Relaxed crystal structures

LuFe2CrO6 (R3), relaxed in r2SCAN+U:
{"group": "R3", "cell": {"a": 5.189, "c": 13.953}, "sites": [["Fe", "3a", 0, 0, 0.152], ["Lu", "3a", 0, 0, 0.3644], ["Fe", "3a", 0, 0, 0.6406], ["Cr", "3a", 0, 0, 0.8473], ["O", "9b", 0.3113, -0.0039, 0.248], ["O", "9b", 0.695, 0.964, 0.7536]]}

Fe2CrRuO6 (R3), relaxed in r2SCAN+U:
{"group": "R3", "cell": {"a": 5.06, "c": 13.812}, "sites": [["Fe", "3a", 0, 0, 0.145], ["Ru", "3a", 0, 0, 0.3482], ["Fe", "3a", 0, 0, 0.647], ["Cr", "3a", 0, 0, 0.8499], ["O", "9b", 0.3144, 0.008, 0.2524], ["O", "9b", 0.6971, 0.9992, 0.7547]]}

LiCrTc2O6 (R3), relaxed in r2SCAN+U:
{"group": "R3", "cell": {"a": 4.995, "c": 14.148}, "sites": [["Tc", "3a", 0, 0, 0.16], ["Li", "3a", 0, 0, 0.3642], ["Cr", "3a", 0, 0, 0.6554], ["Tc", "3a", 0, 0, 0.8466], ["O", "9b", 0.3165, -0.0119, 0.249], ["O", "9b", 0.6882, 0.9875, 0.7513]]}

BiFe2CrO6 (R3), relaxed in r2SCAN+U:
{"group": "R3", "cell": {"a": 5.293, "c": 13.988}, "sites": [["Fe", "3a", 0, 0, 0.155], ["Bi", "3a", 0, 0, 0.3734], ["Fe", "3a", 0, 0, 0.6413], ["Cr", "3a", 0, 0, 0.848], ["O", "9b", 0.3103, -0.0115, 0.2468], ["O", "9b", 0.6934, 0.9312, 0.7536]]}

Fe2AlCrO6 (Pna21), relaxed in r2SCAN+U:
{"group": "Pna2_1", "cell": {"a": 5.039, "b": 8.67, "c": 9.341}, "sites": [["Fe", "4a", 0.1849, 0.1512, 0.581], ["Fe", "4a", 0.67, 0.0349, 0.7989], ["Al", "4a", 0.1697, 0.1556, -0.0006], ["Cr", "4a", 0.8162, 0.1629, 0.3043], ["O", "4a", 0.9794, 0.3276, 0.4215], ["O", "4a", 0.5042, 0.4932, 0.4301], ["O", "4a", 0.6549, 0.9991, 0.1967], ["O", "4a", 0.1528, 0.1615, 0.1909], ["O", "4a", 0.8399, 0.169, 0.6716], ["O", "4a", 0.4993, 0.1769, 0.9424]]}

LuFe2CrO6 (P1), relaxed in r2SCAN+U:
{"group": "P1", "cell": {"a": 5.145, "b": 5.483, "c": 22.459, "alpha": 86.65, "beta": 89.96, "gamma": 90.03}, "sites": [["Fe", "1a", 0, 0.967, 0.9915], ["Fe", "1a", 0.5028, 0.4641, 0.9901], ["Fe", "1a", -0.0008, 0.402, 0.0579], ["Fe", "1a", 0.505, 0.8984, 0.0588], ["Fe", "1a", 0.501, 0.4929, 0.154], ["Fe", "1a", 0.0038, 0.996, 0.154], ["Fe", "1a", 0.5028, 0.9309, 0.2222], ["Fe", "1a", 0.0012, 0.4328, 0.2212], ["Fe", "1a", 0.0002, 0.0327, 0.3161], ["Fe", "1a", 0.4996, 0.5233, 0.3158], ["Fe", "1a", 0.4954, 0.9546, 0.3877], ["Fe", "1a", 0.0025, 0.3784, 0.8917], ["Cr", "1a", 0.5021, 0.5502, 0.4843], ["Cr", "1a", 0.001, 0.0456, 0.4833], ["Cr", "1a", -0.0001, 0.0053, 0.6517], ["Cr", "1a", 0.5036, 0.5095, 0.6516], ["Cr", "1a", 0.5037, 0.4709, 0.8208], ["Cr", "1a", 0.0011, 0.9715, 0.8208], ["Lu", "1a", 0.004, 0.4737, 0.3929], ["Lu", "1a", 0.5221, 0.9678, 0.5634], ["Lu", "1a", 0.9855, 0.4609, 0.5652], ["Lu", "1a", 0.0226, 0.5593, 0.7321], ["Lu", "1a", 0.482, 0.0623, 0.7308], ["Lu", "1a", 0.4969, 0.8931, 0.8929], ["O", "1a", 0.3075, 0.1778, 0.0194], ["O", "1a", 0.197, 0.6795, 0.0198], ["O", "1a", 0.8413, 0.3316, 0.9688], ["O", "1a", 0.6637, 0.8183, 0.9768], ["O", "1a", 0.8516, 0.0455, 0.0717], ["O", "1a", 0.6524, 0.5352, 0.0726], ["O", "1a", 0.8067, 0.7127, 0.1843], ["O", "1a", 0.6976, 0.2114, 0.1848], ["O", "1a", 0.3463, 0.8606, 0.1349], ["O", "1a", 0.1569, 0.3621, 0.1343], ["O", "1a", 0.3488, 0.5725, 0.2341], ["O", "1a", 0.1562, 0.0772, 0.2339], ["O", "1a", 0.3113, 0.2393, 0.3486], ["O", "1a", 0.2084, 0.7581, 0.3431], ["O", "1a", 0.8433, 0.3875, 0.2984], ["O", "1a", 0.665, 0.886, 0.2982], ["O", "1a", 0.8533, 0.0788, 0.4011], ["O", "1a", 0.6129, 0.5947, 0.4], ["O", "1a", 0.8046, 0.7513, 0.5082], ["O", "1a", 0.7057, 0.2561, 0.5087], ["O", "1a", 0.33, 0.8802, 0.4661], ["O", "1a", 0.1795, 0.3705, 0.4751], ["O", "1a", 0.3915, 0.5745, 0.57], ["O", "1a", 0.1141, 0.0641, 0.5701], ["O", "1a", 0.3073, 0.8005, 0.6745], ["O", "1a", 0.1938, 0.3022, 0.6733], ["O", "1a", 0.8211, 0.6973, 0.6368], ["O", "1a", 0.6817, 0.1967, 0.6364], ["O", "1a", 0.8845, 0.9436, 0.7393], ["O", "1a", 0.6183, 0.4471, 0.7388], ["O", "1a", 0.817, 0.6578, 0.8474], ["O", "1a", 0.7049, 0.1767, 0.8437], ["O", "1a", 0.3207, 0.7885, 0.8021], ["O", "1a", 0.1904, 0.2834, 0.8014], ["O", "1a", 0.3562, 0.4986, 0.9053], ["O", "1a", 0.1096, 0.0178, 0.9052]]}

LuFe2CrO6 (P1), relaxed in r2SCAN+U:
{"group": "P1", "cell": {"a": 5.158, "b": 5.48, "c": 29.958, "alpha": 86.55, "beta": 89.99, "gamma": 90.02}, "sites": [["Fe", "1a", 0, 0.967, 0.9936], ["Fe", "1a", 0.5039, 0.4636, 0.9926], ["Fe", "1a", 0.0001, 0.402, 0.0434], ["Fe", "1a", 0.5052, 0.898, 0.0439], ["Fe", "1a", 0.5023, 0.4912, 0.1153], ["Fe", "1a", 0.0031, 0.9945, 0.1152], ["Fe", "1a", 0.5011, 0.9295, 0.1655], ["Fe", "1a", 0.0042, 0.4311, 0.1656], ["Fe", "1a", 0.0019, 0.0236, 0.237], ["Fe", "1a", 0.5043, 0.5235, 0.2372], ["Fe", "1a", 0.003, 0.4606, 0.2881], ["Fe", "1a", 0.5029, 0.961, 0.2873], ["Fe", "1a", 0.5003, 0.5601, 0.3585], ["Fe", "1a", 0.0017, 0.051, 0.3583], ["Fe", "1a", 0.9961, 0.4817, 0.4119], ["Fe", "1a", 0.0035, 0.3789, 0.9187], ["Cr", "1a", 0.006, 0.0779, 0.4847], ["Cr", "1a", 0.4987, 0.574, 0.4842], ["Cr", "1a", 0.4989, 0.5517, 0.6133], ["Cr", "1a", 0.0038, 0.0542, 0.6133], ["Cr", "1a", -0.0011, 0.0081, 0.7391], ["Cr", "1a", 0.5033, 0.5089, 0.7392], ["Cr", "1a", 0.5039, 0.4712, 0.8659], ["Cr", "1a", 0.0008, 0.9717, 0.8659], ["Lu", "1a", 0.5062, 1.0002, 0.4159], ["Lu", "1a", 0.007, 0.5045, 0.5413], ["Lu", "1a", 0.5001, 1.0016, 0.5428], ["Lu", "1a", 0.5186, 0.966, 0.673], ["Lu", "1a", 0.9837, 0.4678, 0.6728], ["Lu", "1a", 0.0221, 0.5595, 0.7991], ["Lu", "1a", 0.4824, 0.0617, 0.7982], ["Lu", "1a", 0.4964, 0.8936, 0.9197], ["O", "1a", 0.3078, 0.1778, 0.0148], ["O", "1a", 0.1978, 0.6796, 0.0151], ["O", "1a", 0.8427, 0.3318, 0.9769], ["O", "1a", 0.6637, 0.8184, 0.9827], ["O", "1a", 0.8516, 0.0445, 0.0538], ["O", "1a", 0.6535, 0.5343, 0.0545], ["O", "1a", 0.8075, 0.711, 0.1381], ["O", "1a", 0.6984, 0.21, 0.1384], ["O", "1a", 0.3466, 0.8593, 0.1011], ["O", "1a", 0.1579, 0.3601, 0.1009], ["O", "1a", 0.3512, 0.5707, 0.1757], ["O", "1a", 0.1547, 0.0715, 0.1756], ["O", "1a", 0.3075, 0.2411, 0.2601], ["O", "1a", 0.1981, 0.741, 0.2602], ["O", "1a", 0.8483, 0.39, 0.2232], ["O", "1a", 0.6575, 0.8904, 0.223], ["O", "1a", 0.8501, 0.1004, 0.2973], ["O", "1a", 0.6563, 0.6043, 0.2972], ["O", "1a", 0.8125, 0.7669, 0.383], ["O", "1a", 0.7095, 0.2858, 0.3789], ["O", "1a", 0.345, 0.9152, 0.3454], ["O", "1a", 0.165, 0.4143, 0.3453], ["O", "1a", 0.3525, 0.607, 0.4224], ["O", "1a", 0.1161, 0.123, 0.4215], ["O", "1a", 0.3003, 0.2839, 0.5027], ["O", "1a", 0.2121, 0.7889, 0.5033], ["O", "1a", 0.8261, 0.4041, 0.471], ["O", "1a", 0.6865, 0.8935, 0.4774], ["O", "1a", 0.9029, 0.0959, 0.5494], ["O", "1a", 0.6036, 0.5864, 0.5496], ["O", "1a", 0.8013, 0.7562, 0.6303], ["O", "1a", 0.7002, 0.2548, 0.6306], ["O", "1a", 0.3224, 0.8739, 0.6049], ["O", "1a", 0.178, 0.3766, 0.6043], ["O", "1a", 0.3909, 0.5705, 0.6783], ["O", "1a", 0.1114, 0.0719, 0.6783], ["O", "1a", 0.3064, 0.801, 0.756], ["O", "1a", 0.195, 0.3014, 0.7561], ["O", "1a", 0.8207, 0.6981, 0.7275], ["O", "1a", 0.6807, 0.1972, 0.7279], ["O", "1a", 0.8843, 0.9436, 0.8049], ["O", "1a", 0.6187, 0.4475, 0.8046], ["O", "1a", 0.8164, 0.6585, 0.8861], ["O", "1a", 0.7054, 0.1771, 0.8833], ["O", "1a", 0.3205, 0.7893, 0.852], ["O", "1a", 0.1891, 0.2851, 0.8519], ["O", "1a", 0.3566, 0.4983, 0.9294], ["O", "1a", 0.1098, 0.0173, 0.9293]]}

LuFe2CrO6 (R3), relaxed in r2SCAN:
{"group": "R3", "cell": {"a": 5.17, "c": 13.943}, "sites": [["Fe", "3a", 0, 0, 0.152], ["Lu", "3a", 0, 0, 0.3645], ["Fe", "3a", 0, 0, 0.64], ["Cr", "3a", 0, 0, 0.8481], ["O", "9b", 0.3133, -0.0032, 0.2487], ["O", "9b", 0.6942, 0.9629, 0.7548]]}
